Relaxed structures: R-3m NaScO2(10-14) on P4mm BaTiO3(100)

4 cells of NaScO2(10-14) on 5 of BaTiO3(100), with [04-4-1] along [02-1]; the film is strained by −0.1% and −1.7% in the plane and +0.8% along its normal. The learned potential PET-MAD placed the film on the substrate, for up to three pairs of terminations. DFT then relaxed up to 6 Å on each side of the interface, with the rest of the substrate held and the rest of the film rigid, and the same atoms of each slab alone.

The interface (25 Ba, 32 Na, 139 O, 32 Sc and 25 Ti atoms), relaxed in r2SCAN+rVV10:
253
Lattice="-7.9523 4.0379 0 -3.9762 -8.0758 0 0 0 50.4" pbc="T T F"
Ba -3.967 -8.055 7.114
O -5.971 -6.108 7.069
Ba -7.943 -4.018 7.114
Ba -3.967 -4.018 7.114
O -9.947 -2.07 7.069
O -5.971 -2.07 7.069
O -1.995 -2.07 7.069
Ba -7.943 0.02 7.114
Ba -3.966 0.02 7.114
O -5.971 1.968 7.069
O -3.985 -6.096 8.98
Ti -5.949 -6.001 8.962
O -9.943 -4.107 8.972
O -5.966 -4.107 8.972
O -7.961 -2.058 8.98
O -3.985 -2.058 8.98
Ti -9.925 -1.964 8.962
Ti -5.949 -1.964 8.962
Ti -1.972 -1.964 8.962
O -9.943 -0.069 8.972
O -5.966 -0.069 8.972
O -1.99 -0.069 8.972
O -7.961 1.98 8.98
O -3.985 1.98 8.98
Ti -5.949 2.074 8.962
Ba -3.973 -8.062 11.02
O -5.966 -6.103 11.009
Ba -7.949 -4.024 11.02
Ba -3.973 -4.024 11.02
O -9.943 -2.065 11.009
O -5.966 -2.065 11.009
O -1.99 -2.065 11.009
Ba -7.949 0.014 11.02
Ba -3.973 0.014 11.02
O -5.966 1.973 11.009
O -3.976 -6.101 12.98
Ti -5.964 -5.989 12.98
O -9.94 -4.123 12.98
O -5.964 -4.123 12.98
O -7.952 -2.064 12.98
O -3.976 -2.063 12.98
Ti -9.94 -1.951 12.98
Ti -5.964 -1.951 12.98
Ti -1.988 -1.951 12.98
O -9.94 -0.085 12.98
O -5.964 -0.085 12.98
O -1.988 -0.085 12.98
O -7.952 1.974 12.98
O -3.976 1.974 12.98
Ti -5.964 2.087 12.98
Ba -3.976 -8.063 14.968
O -5.964 -6.101 14.968
Ba -7.952 -4.025 14.968
Ba -3.976 -4.025 14.968
O -9.94 -2.064 14.968
O -5.964 -2.063 14.968
O -1.988 -2.063 14.968
Ba -7.952 0.013 14.968
Ba -3.976 0.013 14.968
O -5.964 1.974 14.968
O -3.976 -6.101 16.956
Ti -5.964 -5.989 16.956
O -9.94 -4.123 16.956
O -5.964 -4.123 16.956
O -7.952 -2.064 16.956
O -3.976 -2.063 16.956
Ti -9.94 -1.951 16.956
Ti -5.964 -1.951 16.956
Ti -1.988 -1.951 16.956
O -9.94 -0.085 16.956
O -5.964 -0.085 16.956
O -1.988 -0.085 16.956
O -7.952 1.974 16.956
O -3.976 1.974 16.956
Ti -5.964 2.087 16.956
Ba -3.976 -8.063 18.944
O -5.964 -6.101 18.944
Ba -7.952 -4.025 18.944
Ba -3.976 -4.025 18.944
O -9.94 -2.064 18.944
O -5.964 -2.063 18.944
O -1.988 -2.063 18.944
Ba -7.952 0.013 18.944
Ba -3.976 0.013 18.944
O -5.964 1.974 18.944
O -3.959 -6.089 20.882
O -6.014 -4.14 20.944
O -7.988 -2.071 20.937
O -4.055 -2.059 20.946
Ti -9.933 -1.932 20.946
Ti -5.988 -1.943 20.875
Ti -1.904 -1.915 20.876
O -6.003 -0.114 20.915
O -1.994 -0.075 20.874
O -7.995 1.975 20.943
Ti -5.91 -6.01 20.965
O -9.948 -4.137 20.989
O -9.939 -0.073 20.966
O -3.973 1.955 20.96
Ti -5.899 2.085 20.993
Ba -4.062 -3.993 22.781
Ba -3.955 0.004 22.849
O -5.761 -6.167 22.898
O -2.018 -1.875 22.87
O -5.935 1.843 22.873
Ba -8.042 -4.016 23.021
O -9.996 -2.054 22.964
O -6.125 -2.047 23.002
Ba -7.914 0.072 23.036
Ba -7.795 3.933 23.139
O -7.706 -6.052 24.645
O -2.226 -3.901 24.565
Ti -2.112 -1.878 24.707
O -5.949 -4.125 24.871
O -4.163 -2.159 24.895
Ti -5.948 -2.115 24.857
Ti -10.062 -1.574 24.88
Ti -5.803 -5.982 24.955
O -3.869 -6.357 25.061
O -5.968 -0.221 25.113
O -2.221 -0.007 25.124
O -10.007 -4.766 25.215
O -8.279 -2.011 25.16
Ti -5.409 1.703 25.18
O -8.426 1.889 25.16
Na -7.691 -4.5 26.821
O -5.695 -5.928 26.885
Na -4.422 -3.624 26.909
O -10.374 -0.996 26.91
O -4.751 1.333 26.996
O -6.455 -2.395 27.189
Sc -3.554 -6.765 27.283
Sc -8.444 -1.611 27.33
Sc -2.597 0.28 27.258
Na -1.445 -2.709 27.387
Sc -5.653 -0.493 27.39
Na -6.807 2.452 27.384
O -3.605 -1.435 27.517
O -7.519 0.159 27.524
O -9.623 -3.455 27.578
O -0.705 -0.395 27.587
O -3.591 -6.68 29.392
O -8.474 -1.735 29.449
O -2.611 0.36 29.411
Na -5.636 -5.54 29.499
O -5.533 -0.701 29.465
Na -2.6 -4.56 29.586
Sc -9.56 -3.537 29.59
Sc -6.548 -2.573 29.603
Sc -3.605 -1.531 29.584
Sc -0.661 -0.463 29.644
Na -4.612 1.563 29.551
O -7.616 -4.371 29.74
O -4.636 -3.39 29.726
Na -7.578 0.481 29.714
O -1.667 -2.344 29.767
O -6.671 2.721 29.777
O -9.542 -3.615 31.745
O -6.55 -2.615 31.69
O -3.585 -1.609 31.734
O -0.615 -0.571 31.757
Na -3.634 -6.466 31.869
Sc -7.608 -4.466 31.869
Sc -4.613 -3.46 31.868
Sc -1.649 -2.43 31.881
Na -8.593 -1.44 31.873
Na -5.607 -0.42 31.868
Na -2.657 0.597 31.866
Sc -6.616 2.623 31.878
O -5.668 -5.294 32.01
O -2.686 -4.284 32.01
O -7.656 0.763 32.01
O -4.674 1.772 32.01
O -7.578 -4.538 34.005
O -4.596 -3.529 34.005
O -1.613 -2.519 34.005
O -6.584 2.528 34.005
Sc -5.642 -5.383 34.145
Sc -2.66 -4.373 34.145
Na -9.618 -3.364 34.145
Na -6.636 -2.354 34.145
Na -3.654 -1.345 34.145
Na -0.672 -0.336 34.145
Sc -7.63 0.674 34.145
Sc -4.648 1.683 34.145
O -3.705 -6.227 34.286
O -8.676 -1.179 34.286
O -5.694 -0.17 34.286
O -2.711 0.839 34.286
O -5.615 -5.471 36.281
O -2.633 -4.462 36.281
O -7.603 0.586 36.281
O -4.621 1.595 36.281
Sc -3.679 -6.316 36.421
Na -7.655 -4.297 36.421
Na -4.673 -3.287 36.421
Na -1.691 -2.278 36.421
Sc -8.649 -1.269 36.421
Sc -5.667 -0.259 36.421
Sc -2.685 0.75 36.421
Na -6.661 2.769 36.421
O -9.695 -3.122 36.562
O -6.713 -2.113 36.562
O -3.73 -1.103 36.562
O -0.748 -0.094 36.562
O -3.652 -6.404 38.557
O -8.622 -1.357 38.557
O -5.64 -0.347 38.557
O -2.658 0.662 38.557
Na -5.692 -5.23 38.698
Na -2.71 -4.221 38.698
Sc -9.668 -3.211 38.697
Sc -6.686 -2.201 38.697
Sc -3.704 -1.192 38.697
Sc -0.722 -0.182 38.697
Na -7.68 0.827 38.698
Na -4.698 1.836 38.698
O -7.732 -4.055 38.838
O -4.75 -3.046 38.838
O -1.768 -2.036 38.838
O -6.738 3.011 38.838
O -9.642 -3.302 40.812
O -6.66 -2.292 40.812
O -3.678 -1.283 40.812
O -0.696 -0.273 40.812
Na -3.723 -6.171 40.943
Na -8.693 -1.124 40.943
Na -5.711 -0.114 40.943
Na -2.728 0.895 40.943
Sc -7.715 -4.11 40.981
Sc -4.732 -3.101 40.981
Sc -1.75 -2.091 40.981
Sc -6.721 2.956 40.981
O -5.764 -4.979 41.087
O -2.782 -3.97 41.087
O -7.752 1.078 41.087
O -4.77 2.087 41.087
Sc -5.711 -5.15 43.114
O -7.665 -4.259 43.08
Sc -2.729 -4.14 43.114
O -4.683 -3.249 43.08
O -1.701 -2.24 43.08
Sc -7.699 0.907 43.114
Sc -4.717 1.917 43.114
O -6.671 2.808 43.08
O -3.809 -5.869 43.317
O -8.779 -0.821 43.317
O -5.797 0.188 43.317
O -2.815 1.198 43.317
Na -9.715 -3.041 43.355
Na -6.733 -2.032 43.355
Na -3.75 -1.022 43.355
Na -0.768 -0.013 43.355

The strained slab of R-3m NaScO2(10-14) alone (32 Na, 64 O and 32 Sc atoms), relaxed in r2SCAN+rVV10:
128
Lattice="-7.9523 4.0379 0 -3.9762 -8.0758 0 0 0 30.24" pbc="T T F"
Na -7.562 -4.635 7.042
Na -4.58 -3.625 7.045
Na -1.598 -2.616 7.044
Na -6.569 2.431 7.043
O -5.519 -5.849 7.073
O -2.536 -4.84 7.073
O -7.506 0.207 7.072
O -4.524 1.217 7.072
Sc -3.616 -6.571 7.282
O -9.611 -3.423 7.314
O -6.629 -2.413 7.314
Sc -8.586 -1.524 7.282
O -3.647 -1.404 7.314
Sc -5.604 -0.515 7.282
O -0.665 -0.394 7.314
Sc -2.621 0.495 7.282
O -3.564 -6.734 9.309
O -8.535 -1.686 9.309
O -5.553 -0.677 9.309
O -2.571 0.333 9.309
Sc -9.566 -3.571 9.413
Sc -6.583 -2.561 9.414
Sc -3.601 -1.552 9.414
Sc -0.619 -0.542 9.414
Na -5.605 -5.542 9.457
Na -2.622 -4.532 9.457
Na -7.592 0.515 9.458
Na -4.611 1.525 9.456
O -7.637 -4.376 9.583
O -4.654 -3.367 9.583
O -1.672 -2.357 9.583
O -6.643 2.69 9.583
O -9.551 -3.625 11.56
O -6.569 -2.615 11.56
O -3.587 -1.606 11.56
O -0.605 -0.596 11.56
Na -3.635 -6.482 11.705
Sc -7.614 -4.454 11.714
Sc -4.632 -3.445 11.714
Sc -1.65 -2.435 11.714
Na -8.607 -1.436 11.704
Na -5.624 -0.426 11.704
Na -2.642 0.584 11.704
Sc -6.62 2.612 11.714
O -5.674 -5.296 11.847
O -2.692 -4.287 11.847
O -7.662 0.761 11.847
O -4.68 1.77 11.847
O -7.584 -4.541 13.842
O -4.602 -3.531 13.842
O -1.619 -2.522 13.842
O -6.59 2.526 13.842
Sc -5.648 -5.385 13.983
Sc -2.666 -4.376 13.983
Na -9.624 -3.366 13.983
Na -6.642 -2.357 13.983
Na -3.66 -1.347 13.983
Na -0.677 -0.338 13.983
Sc -7.636 0.672 13.983
Sc -4.654 1.681 13.983
O -3.711 -6.229 14.123
O -8.681 -1.182 14.123
O -5.699 -0.172 14.123
O -2.717 0.837 14.123
O -5.621 -5.474 16.119
O -2.639 -4.464 16.119
O -7.609 0.583 16.119
O -4.627 1.593 16.119
Sc -3.685 -6.318 16.259
Na -7.661 -4.299 16.259
Na -4.679 -3.29 16.259
Na -1.697 -2.28 16.259
Sc -8.655 -1.271 16.259
Sc -5.673 -0.261 16.259
Sc -2.691 0.748 16.259
Na -6.667 2.767 16.259
O -9.701 -3.124 16.4
O -6.719 -2.115 16.4
O -3.736 -1.105 16.4
O -0.754 -0.096 16.4
O -3.658 -6.407 18.395
O -8.628 -1.359 18.395
O -5.646 -0.35 18.395
O -2.664 0.66 18.395
Na -5.698 -5.232 18.535
Na -2.716 -4.223 18.535
Sc -9.674 -3.213 18.535
Sc -6.692 -2.204 18.535
Sc -3.71 -1.194 18.535
Sc -0.728 -0.185 18.535
Na -7.686 0.824 18.535
Na -4.704 1.834 18.535
O -7.738 -4.057 18.676
O -4.755 -3.048 18.676
O -1.773 -2.038 18.676
O -6.744 3.009 18.676
O -9.648 -3.304 20.649
O -6.666 -2.295 20.649
O -3.684 -1.285 20.649
O -0.702 -0.276 20.649
Na -3.728 -6.174 20.781
Sc -7.721 -4.113 20.819
Sc -4.738 -3.103 20.819
Sc -1.756 -2.094 20.819
Na -8.699 -1.126 20.781
Na -5.716 -0.117 20.781
Na -2.734 0.893 20.781
Sc -6.726 2.954 20.819
O -5.77 -4.982 20.924
O -2.788 -3.972 20.924
O -7.758 1.075 20.924
O -4.776 2.085 20.924
O -7.671 -4.261 22.917
O -4.689 -3.252 22.917
O -1.707 -2.242 22.917
O -6.677 2.805 22.917
Sc -5.717 -5.152 22.952
Sc -2.735 -4.143 22.952
Sc -7.705 0.905 22.952
Sc -4.723 1.914 22.952
O -3.815 -5.871 23.155
Na -9.72 -3.043 23.193
Na -6.738 -2.034 23.193
Na -3.756 -1.024 23.193
O -8.785 -0.824 23.155
Na -0.774 -0.015 23.193
O -5.803 0.186 23.155
O -2.821 1.195 23.155

The interface (25 Ba, 32 Na, 139 O, 32 Sc and 25 Ti atoms), relaxed in r2SCAN+rVV10:
253
Lattice="-7.9523 4.0379 0 -3.9762 -8.0758 0 0 0 50.4" pbc="T T F"
O -3.88 -6.147 6.864
O -9.894 -4.188 6.886
O -5.917 -4.189 6.886
O -7.856 -2.109 6.864
O -3.88 -2.109 6.864
O -9.893 -0.151 6.886
O -5.917 -0.151 6.886
O -1.941 -0.151 6.886
O -7.856 1.929 6.864
O -3.88 1.929 6.864
Ti -6.04 -5.98 6.996
Ti -10.016 -1.942 6.996
Ti -6.04 -1.942 6.996
Ti -2.064 -1.942 6.996
Ti -6.04 2.096 6.996
Ba -7.971 -4.029 8.797
Ba -3.995 -4.029 8.797
Ba -7.971 0.009 8.797
Ba -3.995 0.009 8.797
Ba -0.019 0.009 8.797
O -5.942 -6.109 8.877
O -9.918 -2.072 8.877
O -5.942 -2.072 8.877
O -1.966 -2.072 8.877
O -5.942 1.966 8.877
O -3.928 -6.114 10.864
Ti -6.033 -5.975 10.882
O -9.921 -4.141 10.867
O -5.945 -4.141 10.867
O -7.904 -2.076 10.864
O -3.928 -2.076 10.864
Ti -10.009 -1.937 10.882
Ti -6.033 -1.937 10.882
Ti -2.057 -1.937 10.882
O -9.921 -0.103 10.867
O -5.945 -0.103 10.867
O -1.969 -0.103 10.867
O -7.904 1.962 10.864
O -3.928 1.962 10.864
Ti -6.033 2.101 10.882
Ba -3.976 -8.063 12.85
O -5.964 -6.101 12.85
Ba -7.952 -4.025 12.85
Ba -3.976 -4.025 12.85
O -9.94 -2.064 12.85
O -5.964 -2.063 12.85
O -1.988 -2.063 12.85
Ba -7.952 0.013 12.85
Ba -3.976 0.013 12.85
O -5.964 1.974 12.85
O -3.976 -6.101 14.838
Ti -5.964 -5.989 14.838
O -9.94 -4.123 14.838
O -5.964 -4.123 14.838
O -7.952 -2.064 14.838
O -3.976 -2.063 14.838
Ti -9.94 -1.951 14.838
Ti -5.964 -1.951 14.838
Ti -1.988 -1.951 14.838
O -9.94 -0.085 14.838
O -5.964 -0.085 14.838
O -1.988 -0.085 14.838
O -7.952 1.974 14.838
O -3.976 1.974 14.838
Ti -5.964 2.087 14.838
Ba -3.976 -8.063 16.826
O -5.964 -6.101 16.826
Ba -7.952 -4.025 16.826
Ba -3.976 -4.025 16.826
O -9.94 -2.064 16.826
O -5.964 -2.063 16.826
O -1.988 -2.063 16.826
Ba -7.952 0.013 16.826
Ba -3.976 0.013 16.826
O -5.964 1.974 16.826
O -3.976 -6.101 18.814
Ti -5.964 -5.989 18.814
O -9.94 -4.123 18.814
O -5.964 -4.123 18.814
O -7.952 -2.064 18.814
O -3.976 -2.063 18.814
Ti -9.94 -1.951 18.814
Ti -5.964 -1.951 18.814
Ti -1.988 -1.951 18.814
O -9.94 -0.085 18.814
O -5.964 -0.085 18.814
O -1.988 -0.085 18.814
O -7.952 1.974 18.814
O -3.976 1.974 18.814
Ti -5.964 2.087 18.814
O -5.942 -6.101 20.792
Ba -7.931 -4.055 20.793
Ba -4.007 -4.007 20.787
O -9.943 -2.061 20.828
O -5.991 -2.067 20.78
O -1.99 -2.084 20.774
Ba -7.927 0.034 20.78
Ba -3.974 0.014 20.78
Ba -0.022 -0.015 20.787
O -5.951 1.995 20.778
Ti -9.951 -1.983 22.689
O -3.929 -6.108 22.842
O -9.918 -4.061 22.849
O -5.962 -4.117 22.84
O -7.998 -2.049 22.843
O -3.999 -2.046 22.795
Ti -1.999 -1.973 22.838
O -9.952 -0.105 22.816
O -2.003 -0.085 22.809
O -5.955 -0.042 22.797
O -7.941 1.983 22.797
O -3.948 1.969 22.821
Ti -5.984 -6.011 22.871
Ti -5.957 -1.946 22.852
Ti -5.957 2.057 22.864
Ba -11.875 -4.059 24.69
Ba -3.994 -4.083 24.727
Ba -7.952 -3.945 24.75
O -2.016 -2.136 24.683
O -6.017 -2.013 24.698
Ba -8.018 0.018 24.692
Ba -3.951 -0.019 24.697
O -5.935 2.003 24.708
O -5.894 -6.15 24.75
O -9.964 -1.961 25.159
Sc -9.952 -2.014 27.201
O -11.118 -3.756 27.345
O -8.017 -2.829 27.374
Na -9.115 -5.09 27.531
Na -2.874 -2.85 27.481
O -2.084 -0.649 27.458
Sc -5.065 -6.955 27.615
O -3.97 -5.101 27.592
Na -5.996 -3.959 27.601
O -4.963 -1.782 27.589
O -8.82 -0.14 27.598
Na -7.99 2.1 27.556
Sc -6.89 -1.113 27.706
O -7.03 -6.163 27.777
O -5.925 0.793 27.764
Sc -3.98 -0.021 27.87
O -10.012 -1.84 29.639
O -5.029 -6.87 29.652
Sc -3.935 -5.036 29.742
O -7.017 -0.91 29.717
Na -10.936 -4.012 29.769
Na -8.037 -3.073 29.797
Sc -8.977 -0.062 29.752
O -4.02 0.146 29.832
Sc -6.977 -6.01 29.86
O -2.912 -3.204 29.94
Na -4.961 -2.073 29.916
Na -1.945 -1.017 29.877
Sc -6.01 0.998 29.87
O -8.939 -5.248 29.985
O -5.932 -4.213 29.973
O -7.907 1.82 29.958
O -4.003 -4.968 31.919
O -8.982 0.067 31.929
O -6.992 -5.975 31.971
O -6.013 1.074 31.974
Na -4.943 -7.153 32.084
Sc -8.942 -5.144 32.111
Sc -5.939 -4.138 32.095
Sc -2.957 -3.146 32.086
Na -9.929 -2.117 32.071
Na -6.961 -1.123 32.101
Na -3.96 -0.094 32.136
Sc -7.95 1.905 32.096
O -10.871 -4.315 32.235
O -7.889 -3.305 32.235
O -4.907 -2.296 32.235
O -1.925 -1.286 32.235
O -8.961 -5.07 34.23
O -5.979 -4.061 34.23
O -2.997 -3.051 34.23
O -7.967 1.996 34.23
Na -6.921 -6.244 34.37
Na -3.939 -5.235 34.37
Sc -10.898 -4.226 34.37
Sc -7.915 -3.216 34.37
Sc -4.933 -2.207 34.37
Sc -1.951 -1.197 34.37
Na -8.909 -0.188 34.37
Na -5.927 0.822 34.37
O -4.881 -7.419 34.511
O -9.852 -2.372 34.511
O -6.87 -1.363 34.511
O -3.888 -0.353 34.511
O -10.924 -4.137 36.506
O -7.942 -3.128 36.506
O -4.96 -2.118 36.506
O -1.978 -1.109 36.506
Sc -4.908 -7.33 36.646
Na -8.884 -5.311 36.646
Na -5.902 -4.302 36.646
Na -2.92 -3.292 36.646
Sc -9.878 -2.283 36.646
Sc -6.896 -1.274 36.646
Sc -3.914 -0.264 36.646
Na -7.89 1.755 36.646
O -6.845 -6.486 36.787
O -3.862 -5.477 36.787
O -8.833 -0.43 36.787
O -5.85 0.58 36.787
O -4.935 -7.242 38.782
O -9.905 -2.195 38.782
O -6.923 -1.185 38.782
O -3.941 -0.176 38.782
Sc -6.871 -6.397 38.922
Sc -3.889 -5.388 38.922
Na -10.847 -4.378 38.922
Na -7.865 -3.369 38.922
Na -4.883 -2.359 38.922
Na -1.901 -1.35 38.922
Sc -8.859 -0.341 38.922
Sc -5.877 0.669 38.922
O -8.807 -5.553 39.063
O -5.825 -4.544 39.063
O -2.843 -3.534 39.063
O -7.813 1.513 39.063
O -6.897 -6.307 41.036
O -3.915 -5.297 41.036
O -8.885 -0.25 41.036
O -5.903 0.76 41.036
Na -4.864 -7.475 41.168
Sc -8.825 -5.498 41.206
Sc -5.843 -4.489 41.206
Sc -2.86 -3.479 41.206
Na -9.835 -2.428 41.168
Na -6.852 -1.418 41.168
Na -3.87 -0.409 41.168
Sc -7.83 1.568 41.206
O -7.793 -3.62 41.311
O -4.811 -2.61 41.311
O -1.829 -1.601 41.311
O -6.799 3.447 41.311
O -8.874 -5.35 43.305
Sc -10.829 -4.459 43.339
O -5.892 -4.34 43.305
Sc -7.846 -3.449 43.339
O -2.91 -3.331 43.305
Sc -4.864 -2.44 43.339
Sc -1.882 -1.43 43.339
O -7.88 1.717 43.305
O -9.748 -2.73 43.542
O -6.766 -1.721 43.542
O -3.784 -0.712 43.542
O -0.802 0.298 43.542
Na -6.825 -6.567 43.58
Na -3.843 -5.558 43.58
Na -8.813 -0.511 43.58
Na -5.831 0.499 43.58
